Relaxed point defects in CuAl21S32 (P-4m2)

Each is one defect in a periodic cell, named by the atoms that it adds and removes. Nearby atoms may have rearranged, and its site needn't be the most stable one. Unless it was free, the lattice is the bulk crystal's, which may come from another functional.

One interstitial Cu atom (Al84Cu5S128, charge +1), relaxed in r2SCAN+rVV10:
217
Lattice="14.0269 0 0 0 14.0269 0 0 0 19.8936" pbc="T T T"
Cu 7.017 -0.001 -0.001
Cu 14.015 0 0
Cu 7.008 7.013 0.009
Cu 14.024 7.013 0.009
S 1.875 3.505 1.141
S 5.134 3.505 1.141
S 8.888 3.504 1.142
S 12.148 3.504 1.142
S 1.875 10.521 1.141
S 5.134 10.521 1.141
S 8.888 10.521 1.142
S 12.148 10.521 1.142
Al 3.504 1.672 1.29
Al 10.518 1.668 1.296
Al 3.504 5.346 1.297
Al 10.518 5.346 1.297
Al 3.504 8.68 1.297
Al 10.518 8.68 1.297
Al 3.504 12.354 1.29
Al 10.517 12.358 1.296
S 1.853 -0.001 1.37
S 5.155 -0.001 1.37
S 8.866 0 1.385
S 12.169 -0.001 1.385
S 1.853 7.013 1.387
S 5.155 7.013 1.387
S 8.866 7.013 1.384
S 12.169 7.013 1.385
Al 7.011 3.505 2.43
Al 14.025 3.505 2.43
Al 7.011 10.521 2.43
Al 14.025 10.521 2.43
S 3.504 1.687 3.701
S 10.518 1.69 3.7
S 3.505 5.324 3.699
S 7.012 5.322 3.745
S 10.518 5.323 3.698
S 14.024 5.322 3.745
S 3.505 8.703 3.699
S 7.012 8.704 3.745
S 10.518 8.703 3.698
S 14.024 8.704 3.745
S 3.504 12.339 3.701
S 10.518 12.336 3.7
Al 1.741 -0.001 3.755
Al 5.268 -0.001 3.755
Al 8.751 -0.001 3.788
Al 12.285 0 3.788
S 0.003 1.685 3.751
S 7.006 1.685 3.752
Al 1.735 7.013 3.792
Al 5.275 7.013 3.792
Al 8.75 7.013 3.789
Al 12.286 7.013 3.79
S 0.003 12.341 3.751
S 7.006 12.341 3.752
Al 3.504 3.512 5.128
Al 10.518 3.507 5.121
Al 3.504 10.514 5.128
Al 10.518 10.519 5.121
S 1.64 -0.001 6.079
S 5.367 -0.001 6.079
S 8.674 0 6.085
S 12.361 -0.001 6.085
S 1.672 7.013 6.088
S 5.338 7.013 6.088
S 8.691 7.013 6.086
S 12.346 7.013 6.087
Al 7.042 1.655 6.277
Al 13.993 1.655 6.276
S 1.597 3.507 6.315
S 5.412 3.507 6.314
S 8.616 3.516 6.316
S 12.42 3.516 6.316
Al 7.014 5.401 6.264
Al 14.022 5.402 6.264
Al 7.014 8.625 6.264
Al 14.022 8.624 6.264
S 1.597 10.519 6.315
S 5.412 10.519 6.315
S 8.616 10.51 6.316
S 12.42 10.51 6.316
Al 7.042 12.371 6.276
Al 13.993 12.371 6.276
Cu 3.503 14.024 7.392
S 7.011 1.872 8.647
S 14.025 1.872 8.647
S 7.018 5.145 8.643
S 14.018 5.144 8.643
S 7.019 8.881 8.643
S 14.018 8.881 8.643
S 7.011 12.153 8.647
S 14.025 12.153 8.647
S 3.504 1.832 8.733
S 10.518 1.804 8.718
S 3.505 5.199 8.72
S 10.518 5.216 8.72
S 3.505 8.826 8.72
S 10.518 8.81 8.72
S 3.505 12.192 8.733
S 10.518 12.222 8.718
Al 1.88 3.538 8.861
Al 5.13 3.538 8.861
Al 8.946 3.511 8.878
Al 12.09 3.51 8.878
Al 1.88 10.486 8.861
Al 5.13 10.486 8.861
Al 8.946 10.516 8.878
Al 12.09 10.515 8.878
Al 7.022 -0.001 9.959
Al 14.014 -0.001 9.958
Al 7.014 7.013 9.964
Al 14.023 7.013 9.965
Al 10.518 1.928 11.038
Al 3.505 5.09 11.04
Al 10.518 5.089 11.041
Al 3.505 8.935 11.04
Al 10.518 8.937 11.041
Al 10.518 12.098 11.038
Al 3.505 1.913 11.085
Al 3.505 12.112 11.085
S 1.805 3.5 11.174
S 5.205 3.499 11.174
S 8.812 3.508 11.187
S 12.224 3.508 11.187
S 1.805 10.525 11.174
S 5.205 10.526 11.174
S 8.812 10.518 11.187
S 12.224 10.518 11.187
S 1.87 -0.001 11.256
S 5.139 -0.001 11.256
S 8.892 -0.001 11.261
S 12.145 -0.001 11.261
S 1.874 7.012 11.257
S 5.136 7.012 11.257
S 8.888 7.013 11.26
S 12.148 7.013 11.26
Al 1.61 -0.001 13.639
Al 5.4 -0.001 13.639
Al 8.631 -0.001 13.635
Al 12.405 -0.001 13.635
S 3.505 1.599 13.59
S 10.518 1.596 13.585
S 3.505 5.413 13.582
S 10.518 5.415 13.586
Al 1.615 7.013 13.635
Al 5.395 7.013 13.635
Al 8.63 7.013 13.635
Al 12.407 7.013 13.635
S 3.505 8.612 13.583
S 10.518 8.61 13.586
S 3.505 12.426 13.59
S 10.518 12.429 13.585
S 7.012 1.674 13.815
S 14.025 1.674 13.815
S -0.001 5.34 13.816
S 7.011 5.34 13.816
S -0.001 8.686 13.816
S 7.011 8.686 13.816
S 7.012 12.352 13.815
S 14.025 12.352 13.815
Al 3.505 3.513 14.775
Al 10.518 3.506 14.768
Al 3.505 10.513 14.775
Al 10.518 10.52 14.767
Al 7.014 1.739 16.11
Al 14.023 1.739 16.11
Al 7.012 5.275 16.111
Al 14.024 5.275 16.111
Al 7.012 8.751 16.111
Al 14.024 8.751 16.111
Al 7.014 12.287 16.11
Al 14.023 12.287 16.11
S 1.688 -0.001 16.158
S 5.322 -0.001 16.158
S 8.701 0 16.16
S 12.336 -0.001 16.16
S 1.689 3.507 16.203
S 5.321 3.507 16.203
S 8.703 3.506 16.202
S 12.334 3.506 16.202
S 1.689 7.013 16.16
S 5.321 7.013 16.159
S 8.701 7.013 16.161
S 12.336 7.013 16.161
S 1.689 10.519 16.203
S 5.321 10.519 16.203
S 8.703 10.519 16.202
S 12.334 10.52 16.202
Al 3.505 -0.001 17.471
Al 10.519 0 17.472
Al 3.505 7.013 17.473
Al 10.519 7.013 17.474
S 7.011 1.856 18.519
S 14.025 1.856 18.519
S 7.011 5.158 18.522
S 14.025 5.158 18.522
S 7.011 8.868 18.522
S 14.025 8.868 18.522
S 7.011 12.17 18.519
S 14.025 12.17 18.519
Al 1.664 3.508 18.601
Al 5.345 3.508 18.601
Al 8.678 3.507 18.601
Al 12.358 3.507 18.601
Al 1.664 10.518 18.601
Al 5.345 10.518 18.601
Al 8.678 10.519 18.601
Al 12.358 10.519 18.601
S 3.505 1.878 18.761
S 10.518 1.877 18.764
S 3.505 5.135 18.764
S 10.518 5.134 18.765
S 3.505 8.891 18.765
S 10.518 8.892 18.765
S 3.505 12.148 18.761
S 10.518 12.149 18.764

One Cu vacancy (Al84Cu3S128, charge -1), relaxed in r2SCAN+rVV10:
215
Lattice="14.0269 0 0 0 14.0269 0 0 0 19.8936" pbc="T T T"
Cu 7.014 0 0.006
Cu 0 7.013 0.003
Cu 7.014 7.014 0.004
S 1.878 3.506 1.132
S 5.13 3.499 1.137
S 8.897 3.499 1.137
S 12.15 3.506 1.132
S 1.878 10.52 1.132
S 5.13 10.527 1.137
S 8.897 10.527 1.137
S 12.15 10.52 1.132
Al 3.481 1.633 1.308
Al 10.546 1.633 1.308
Al 3.504 5.339 1.292
Al 10.524 5.339 1.292
Al 3.504 8.687 1.291
Al 10.524 8.687 1.291
Al 3.481 12.393 1.308
Al 10.546 12.393 1.308
S 1.841 0 1.393
S 5.168 0 1.384
S 8.859 0 1.384
S 12.186 0 1.393
S 1.856 7.013 1.381
S 5.155 7.013 1.377
S 8.873 7.013 1.377
S 12.172 7.013 1.381
Al 0 3.503 2.42
Al 7.014 3.504 2.417
Al 0 10.524 2.42
Al 7.014 10.523 2.417
S 0 1.697 3.744
S 3.516 1.701 3.71
S 7.014 1.691 3.744
S 10.512 1.701 3.71
S 0 5.322 3.738
S 3.507 5.323 3.697
S 7.014 5.321 3.737
S 10.521 5.323 3.697
S 0 8.705 3.738
S 3.507 8.703 3.696
S 7.014 8.705 3.737
S 10.521 8.703 3.696
S 0 12.33 3.745
S 3.516 12.325 3.71
S 7.014 12.336 3.744
S 10.512 12.325 3.71
Al 1.745 0 3.755
Al 5.272 0 3.789
Al 8.755 0 3.789
Al 12.282 0 3.755
Al 1.737 7.013 3.786
Al 5.275 7.013 3.783
Al 8.753 7.013 3.783
Al 12.29 7.013 3.786
Al 3.511 3.509 5.132
Al 10.517 3.509 5.132
Al 3.511 10.517 5.132
Al 10.517 10.517 5.132
S 1.673 0 6.062
S 5.342 0 6.085
S 8.686 0 6.085
S 12.355 0 6.062
S 1.673 7.013 6.082
S 5.34 7.013 6.08
S 8.688 7.013 6.08
S 12.355 7.013 6.082
Al 0 1.615 6.252
Al 7.014 1.618 6.265
S 1.6 3.509 6.314
S 5.418 3.51 6.318
S 8.609 3.51 6.318
S 12.427 3.509 6.314
Al 0 5.393 6.263
Al 7.014 5.396 6.266
Al 0 8.633 6.263
Al 7.014 8.631 6.266
S 1.6 10.517 6.314
S 5.418 10.517 6.318
S 8.609 10.516 6.318
S 12.427 10.518 6.314
Al 0 12.411 6.252
Al 7.014 12.409 6.265
S 0 1.871 8.635
S 7.014 1.874 8.642
S 0 5.141 8.64
S 7.014 5.142 8.642
S 0 8.885 8.64
S 7.014 8.885 8.642
S 0 12.156 8.635
S 7.014 12.152 8.642
S 3.507 1.803 8.717
S 10.52 1.803 8.717
S 3.507 5.21 8.716
S 10.521 5.211 8.716
S 3.507 8.816 8.716
S 10.521 8.816 8.716
S 3.507 12.224 8.717
S 10.52 12.224 8.717
Al 1.924 3.506 8.861
Al 5.089 3.507 8.864
Al 8.938 3.507 8.864
Al 12.103 3.506 8.861
Al 1.924 10.521 8.861
Al 5.089 10.519 8.864
Al 8.938 10.519 8.864
Al 12.103 10.521 8.861
Al 0 0 9.948
Al 7.014 0 9.948
Al 0 7.013 9.949
Al 7.014 7.013 9.948
Al 3.506 1.924 11.035
Al 10.521 1.924 11.035
Al 3.508 5.088 11.031
Al 10.519 5.088 11.031
Al 3.508 8.939 11.031
Al 10.52 8.939 11.031
Al 3.506 12.102 11.035
Al 10.521 12.102 11.035
S 1.803 3.507 11.178
S 5.211 3.506 11.18
S 8.816 3.506 11.18
S 12.224 3.507 11.178
S 1.803 10.52 11.178
S 5.211 10.52 11.18
S 8.816 10.52 11.18
S 12.224 10.52 11.178
S 1.872 0 11.261
S 5.141 0 11.256
S 8.886 0 11.256
S 12.156 0 11.261
S 1.875 7.013 11.255
S 5.142 7.013 11.255
S 8.886 7.013 11.255
S 12.152 7.013 11.255
Al 1.616 0 13.645
Al 5.393 0 13.633
Al 8.634 0 13.633
Al 12.411 0 13.645
S 3.51 1.6 13.582
S 10.518 1.6 13.582
S 3.511 5.418 13.578
S 10.517 5.418 13.578
Al 1.619 7.013 13.631
Al 5.396 7.013 13.631
Al 8.632 7.013 13.631
Al 12.409 7.013 13.631
S 3.511 8.609 13.578
S 10.517 8.609 13.578
S 3.51 12.426 13.582
S 10.518 12.426 13.582
S 0 1.672 13.834
S 7.014 1.672 13.814
S 0 5.341 13.811
S 7.014 5.34 13.817
S 0 8.685 13.811
S 7.014 8.687 13.817
S 0 12.354 13.834
S 7.014 12.355 13.814
Al 3.51 3.511 14.765
Al 10.517 3.511 14.765
Al 3.51 10.516 14.765
Al 10.517 10.516 14.765
Al 0 1.745 16.141
Al 7.014 1.736 16.111
Al 0 5.272 16.108
Al 7.014 5.275 16.114
Al 0 8.754 16.108
Al 7.014 8.752 16.114
Al 0 12.282 16.141
Al 7.014 12.29 16.111
S 1.697 0 16.152
S 5.323 0 16.159
S 8.705 0 16.159
S 12.33 0 16.152
S 1.702 3.515 16.187
S 5.324 3.506 16.2
S 8.703 3.506 16.2
S 12.326 3.515 16.187
S 1.691 7.013 16.153
S 5.322 7.013 16.161
S 8.705 7.013 16.16
S 12.336 7.013 16.153
S 1.702 10.511 16.187
S 5.324 10.52 16.2
S 8.703 10.52 16.2
S 12.326 10.511 16.186
Al 3.503 0 17.477
Al 10.524 0 17.477
Al 3.505 7.013 17.48
Al 10.523 7.013 17.48
S 0 1.841 18.503
S 7.014 1.855 18.517
S 0 5.169 18.513
S 7.014 5.155 18.52
S 0 8.858 18.513
S 7.014 8.872 18.52
S 0 12.186 18.503
S 7.014 12.172 18.517
Al 1.634 3.482 18.588
Al 5.34 3.503 18.605
Al 8.687 3.503 18.605
Al 12.394 3.482 18.588
Al 1.634 10.545 18.588
Al 5.34 10.523 18.605
Al 8.688 10.524 18.605
Al 12.394 10.545 18.588
S 3.507 1.877 18.765
S 10.521 1.877 18.764
S 3.5 5.13 18.759
S 10.528 5.13 18.759
S 3.5 8.897 18.759
S 10.528 8.897 18.759
S 3.507 12.149 18.765
S 10.521 12.149 18.764
